Relaxed structures from a DFT study of Cl substituting for Si at the coincidence interface of Si-terminated CoSi2(111) with two sheets of graphene

They can include metastable forms and reference structures, such as a clean host or a free molecule. Learned potentials proposed many of the starting structures, and made any amorphous part.

A periodic cell (C84Co36Si72), relaxed in r2SCAN+rVV10 with the first 69 atoms held:
192
Lattice="5.6295 9.7506 0 -11.259 0 0 0 0 20.6422" pbc="T T T"
C -9.938 0.454 15.361
C -2.432 0.453 15.366
C -4.844 0.918 15.366
C -1.091 0.918 15.361
C -7.257 1.382 15.364
C -3.504 1.382 15.369
C -9.669 1.847 15.358
C -5.916 1.847 15.364
C -8.33 2.31 15.364
C -0.823 2.311 15.358
C -3.235 2.775 15.366
C 0.517 2.775 15.361
C -5.648 3.239 15.358
C -1.894 3.239 15.364
C -8.061 3.704 15.366
C -4.308 3.704 15.361
C -6.72 4.168 15.361
C 0.786 4.169 15.366
C -1.627 4.632 15.364
C 2.126 4.632 15.369
C -4.04 5.097 15.358
C -0.287 5.098 15.364
C -6.452 5.561 15.358
C -2.7 5.56 15.364
C -5.112 6.025 15.361
C 2.394 6.025 15.366
C -0.019 6.489 15.358
C 3.735 6.489 15.364
C -2.432 6.954 15.366
C 1.321 6.954 15.361
C -4.844 7.419 15.366
C -1.091 7.419 15.361
C -3.504 7.883 15.369
C 4.002 7.883 15.364
C -5.916 8.348 15.364
C 1.59 8.347 15.358
C -0.823 8.812 15.358
C 2.929 8.811 15.364
C -3.236 9.276 15.366
C 0.517 9.275 15.361
C -1.895 9.74 15.364
C 5.611 9.74 15.358
Si -9.134 0.296 18.769
Si -5.378 0.299 18.769
Si -1.629 0.3 18.769
Si -3.504 3.547 18.769
Si 0.252 3.55 18.769
Si -7.258 3.551 18.769
Si -5.378 6.8 18.769
Si -1.629 6.801 18.769
Si 2.125 6.797 18.769
Co -9.133 2.464 19.424
Co -5.382 2.466 19.424
Co -1.626 2.467 19.424
Co -7.255 5.717 19.424
Co -3.503 5.714 19.424
Co 0.248 5.716 19.424
Co -5.382 8.966 19.424
Co -1.626 8.968 19.424
Co 2.126 8.964 19.424
Si -7.257 1.382 20.189
Si -3.504 1.382 20.186
Si 0.249 1.382 20.189
Si -5.38 4.632 20.189
Si -1.627 4.632 20.189
Si 2.126 4.632 20.186
Si -3.504 7.883 20.186
Si 0.249 7.883 20.189
Si 4.002 7.883 20.189
Si -9.134 2.463 1.068
Si -5.382 2.464 1.068
Si -1.628 2.464 1.068
Si -7.258 5.714 1.068
Si -3.505 5.713 1.067
Si 0.248 5.714 1.068
Si -5.382 8.964 1.068
Si -1.628 8.964 1.068
Si 2.125 8.964 1.068
Co -7.257 1.381 1.845
Co -3.504 1.381 1.843
Co 0.249 1.381 1.845
Co -5.381 4.631 1.845
Co -1.628 4.631 1.845
Co 2.125 4.631 1.843
Co -3.504 7.881 1.843
Co 0.249 7.881 1.845
Co 4.002 7.881 1.845
Si -9.134 0.297 2.577
Si -5.381 0.297 2.577
Si -1.628 0.297 2.577
Si -7.257 3.548 2.577
Si -3.504 3.547 2.577
Si 0.249 3.547 2.577
Si -5.38 6.798 2.576
Si -1.628 6.798 2.576
Si 2.125 6.797 2.577
Si -7.269 1.368 4.146
Si -3.517 1.368 4.145
Si 0.236 1.368 4.146
Si -5.393 4.618 4.146
Si -1.64 4.618 4.146
Si 2.113 4.618 4.145
Si -3.517 7.868 4.145
Si 0.236 7.868 4.146
Si 3.989 7.868 4.146
Co -9.146 0.284 4.878
Co -5.393 0.285 4.879
Co -1.641 0.284 4.879
Co -7.27 3.534 4.878
Co -3.517 3.534 4.879
Co 0.236 3.535 4.878
Co -5.393 6.785 4.878
Co -1.64 6.785 4.878
Co 2.113 6.785 4.878
Si -9.146 2.452 5.652
Si -5.393 2.452 5.652
Si -1.639 2.451 5.652
Si -7.269 5.702 5.652
Si -3.516 5.702 5.651
Si 0.237 5.702 5.652
Si -5.393 8.952 5.652
Si -1.639 8.952 5.651
Si 2.113 8.952 5.652
Si -9.146 0.283 7.18
Si -5.393 0.284 7.181
Si -1.641 0.283 7.18
Si -7.27 3.533 7.18
Si -3.516 3.533 7.18
Si 0.236 3.534 7.18
Si -5.394 6.784 7.18
Si -1.64 6.783 7.18
Si 2.113 6.783 7.18
Co -9.147 2.449 7.935
Co -5.394 2.449 7.937
Co -1.64 2.449 7.936
Co -7.27 5.699 7.936
Co -3.517 5.698 7.934
Co 0.236 5.699 7.936
Co -5.394 8.95 7.935
Co -1.64 8.949 7.935
Co 2.112 8.949 7.936
Si -7.271 1.365 8.591
Si -3.517 1.365 8.584
Si 0.236 1.365 8.585
Si -5.394 4.616 8.585
Si -1.641 4.616 8.591
Si 2.112 4.616 8.583
Si -3.518 7.866 8.58
Si 0.235 7.866 8.585
Si 3.988 7.866 8.591
C -6.266 0.454 11.999
C -2.513 0.455 11.999
C -8.68 0.919 11.998
C -4.926 0.918 11.999
C -7.339 1.383 11.994
C 0.167 1.383 12.005
C -9.751 1.847 12.004
C -2.245 1.848 12.001
C -4.659 2.312 12.001
C -0.905 2.312 12.004
C -7.07 2.777 11.998
C -3.318 2.776 11.999
C -5.73 3.24 12.003
C 1.776 3.24 12.001
C -8.143 3.705 11.999
C -0.637 3.704 11.998
C -3.05 4.169 11.998
C 0.703 4.168 12
C -5.462 4.633 12.005
C -1.709 4.633 11.994
C -7.875 5.098 12.001
C -4.121 5.098 12.004
C -6.535 5.562 12.004
C 0.971 5.562 12.001
C -1.441 6.027 11.999
C 2.312 6.026 11.999
C -3.853 6.49 12.002
C -0.101 6.49 12.004
C -6.266 6.954 11.999
C -2.513 6.955 12.001
C -4.926 7.419 12.001
C 2.579 7.419 11.998
C 0.167 7.883 12.005
C 3.92 7.883 11.994
C -2.245 8.348 12.002
C 1.508 8.348 12.003
C -4.658 8.812 12.002
C -0.905 8.812 12.005
C -3.318 9.276 12
C 4.189 9.277 11.998
C 1.776 9.74 12.001
C 5.529 9.74 12.004

A slab (C84ClCo36Si71), relaxed in r2SCAN+rVV10 with the first 69 atoms held:
192
Lattice="5.6295 9.7506 0 -11.259 0 0 0 0 30.24" pbc="T T F"
C -9.938 0.454 9.83
C -2.432 0.453 9.834
C -4.844 0.918 9.834
C -1.091 0.918 9.83
C -7.257 1.382 9.833
C -3.504 1.382 9.837
C -9.669 1.847 9.827
C -5.916 1.847 9.832
C -8.33 2.31 9.832
C -0.823 2.311 9.827
C -3.235 2.775 9.834
C 0.517 2.775 9.83
C -5.648 3.239 9.827
C -1.894 3.239 9.832
C -8.061 3.704 9.834
C -4.308 3.704 9.83
C -6.72 4.168 9.83
C 0.786 4.169 9.834
C -1.627 4.632 9.833
C 2.126 4.632 9.837
C -4.04 5.097 9.827
C -0.287 5.098 9.832
C -6.452 5.561 9.827
C -2.7 5.56 9.832
C -5.112 6.025 9.83
C 2.394 6.025 9.834
C -0.019 6.489 9.827
C 3.735 6.489 9.832
C -2.432 6.954 9.834
C 1.321 6.954 9.83
C -4.844 7.419 9.834
C -1.091 7.419 9.83
C -3.504 7.883 9.837
C 4.002 7.883 9.833
C -5.916 8.348 9.832
C 1.59 8.347 9.827
C -0.823 8.812 9.827
C 2.929 8.811 9.832
C -3.236 9.276 9.834
C 0.517 9.275 9.83
C -1.895 9.74 9.832
C 5.611 9.74 9.827
Si -9.134 0.296 13.237
Si -5.378 0.299 13.237
Si -1.629 0.3 13.237
Si -3.504 3.547 13.237
Si 0.252 3.55 13.237
Si -7.258 3.551 13.237
Si -5.378 6.8 13.237
Si -1.629 6.801 13.237
Si 2.125 6.797 13.237
Co -9.133 2.464 13.892
Co -5.382 2.466 13.892
Co -1.626 2.467 13.892
Co -7.255 5.717 13.892
Co -3.503 5.714 13.892
Co 0.248 5.716 13.892
Co -5.382 8.966 13.892
Co -1.626 8.968 13.892
Co 2.126 8.964 13.892
Si -7.257 1.382 14.658
Si -3.504 1.382 14.655
Si 0.249 1.382 14.657
Si -5.38 4.632 14.657
Si -1.627 4.632 14.658
Si 2.126 4.632 14.655
Si -3.504 7.883 14.655
Si 0.249 7.883 14.657
Si 4.002 7.883 14.658
C -3.763 0.001 6.456
C -0.01 0.001 6.457
C -6.176 0.465 6.457
C -2.423 0.465 6.457
C -8.588 0.929 6.457
C -4.836 0.929 6.457
C -7.248 1.394 6.457
C 0.258 1.393 6.456
C -9.661 1.858 6.456
C -2.155 1.858 6.456
C -4.567 2.322 6.457
C -0.815 2.322 6.456
C -6.98 2.787 6.456
C -3.227 2.786 6.457
C -5.64 3.251 6.457
C 1.866 3.251 6.456
C -8.052 3.715 6.456
C -0.546 3.715 6.456
C -2.959 4.179 6.456
C 0.794 4.179 6.455
C -5.372 4.644 6.456
C -1.619 4.644 6.456
C -7.784 5.108 6.456
C -4.031 5.108 6.456
C -6.444 5.572 6.456
C 1.062 5.572 6.455
C -1.351 6.037 6.455
C 2.402 6.037 6.456
C -3.763 6.501 6.456
C -0.01 6.501 6.455
C -6.176 6.965 6.456
C -2.423 6.965 6.456
C -4.836 7.43 6.457
C 2.671 7.43 6.456
C 0.258 7.894 6.455
C 4.011 7.894 6.456
C -2.155 8.358 6.456
C 1.598 8.358 6.456
C -4.567 8.823 6.457
C -0.815 8.822 6.456
C -3.227 9.287 6.457
C 4.279 9.287 6.457
Si -9.134 2.463 16.178
Si -5.376 2.461 16.181
Si -1.634 2.461 16.182
Si -7.257 5.715 16.178
Si -3.504 5.709 16.176
Si 0.247 5.715 16.178
Si -5.386 8.967 16.176
Si -1.624 8.968 16.176
Si 2.125 8.971 16.181
Co 2.125 4.631 16.949
Co -3.504 7.882 16.936
Co -7.254 1.382 16.955
Co -3.505 1.381 16.971
Co 0.245 1.381 16.955
Co -5.379 4.628 16.955
Co -1.629 4.628 16.956
Co 0.25 7.885 16.954
Co 4 7.884 16.956
Si -9.134 0.295 17.675
Si -5.381 0.297 17.712
Si -1.629 0.298 17.712
Si -7.258 3.548 17.687
Si -3.505 3.547 17.713
Si 0.249 3.548 17.688
Si -5.378 6.799 17.675
Si -1.631 6.8 17.676
Si 2.125 6.798 17.687
Si 2.116 4.622 19.24
Si -3.514 7.873 19.227
Si -7.264 1.374 19.253
Si -3.514 1.372 19.284
Si 0.237 1.374 19.254
Si -5.39 4.619 19.254
Si -1.637 4.62 19.255
Si 0.241 7.875 19.253
Si 3.99 7.874 19.254
Co -9.143 0.287 19.968
Co -5.41 0.278 20.026
Co -1.619 0.278 20.027
Co -7.267 3.539 19.991
Co 0.239 3.539 19.992
Co -3.513 3.56 20.028
Co -5.388 6.79 19.968
Co -1.64 6.791 19.969
Co 2.115 6.79 19.991
Si -9.143 2.459 20.747
Si -7.27 5.704 20.747
Si 0.242 5.704 20.747
Si -5.388 2.455 20.77
Si -1.638 2.454 20.77
Si -3.513 5.728 20.792
Si -5.371 8.945 20.791
Si -1.656 8.946 20.792
Si 2.116 8.958 20.769
Si -9.144 0.346 22.214
Si -5.442 6.759 22.215
Si -1.587 6.761 22.215
Si -5.463 0.247 22.333
Si -1.565 0.246 22.333
Si -7.272 3.541 22.292
Si 0.243 3.541 22.293
Si -3.514 3.622 22.334
Si 2.115 6.783 22.292
Co -9.144 2.447 23.042
Co -1.646 2.45 23.047
Co -5.383 2.45 23.047
Co -7.262 5.708 23.042
Co 0.232 5.709 23.042
Co 2.115 8.964 23.045
Co -3.514 5.866 23.119
Co -5.252 8.874 23.118
Co -1.776 8.876 23.12
Si -7.255 1.388 23.692
Si -3.516 1.371 23.655
Si 0.226 1.387 23.692
Si -5.399 4.604 23.692
Si -1.631 4.603 23.691
Si 2.114 4.621 23.725
Si 0.258 7.875 23.69
Si 3.972 7.874 23.69
Cl -3.514 7.873 24.469
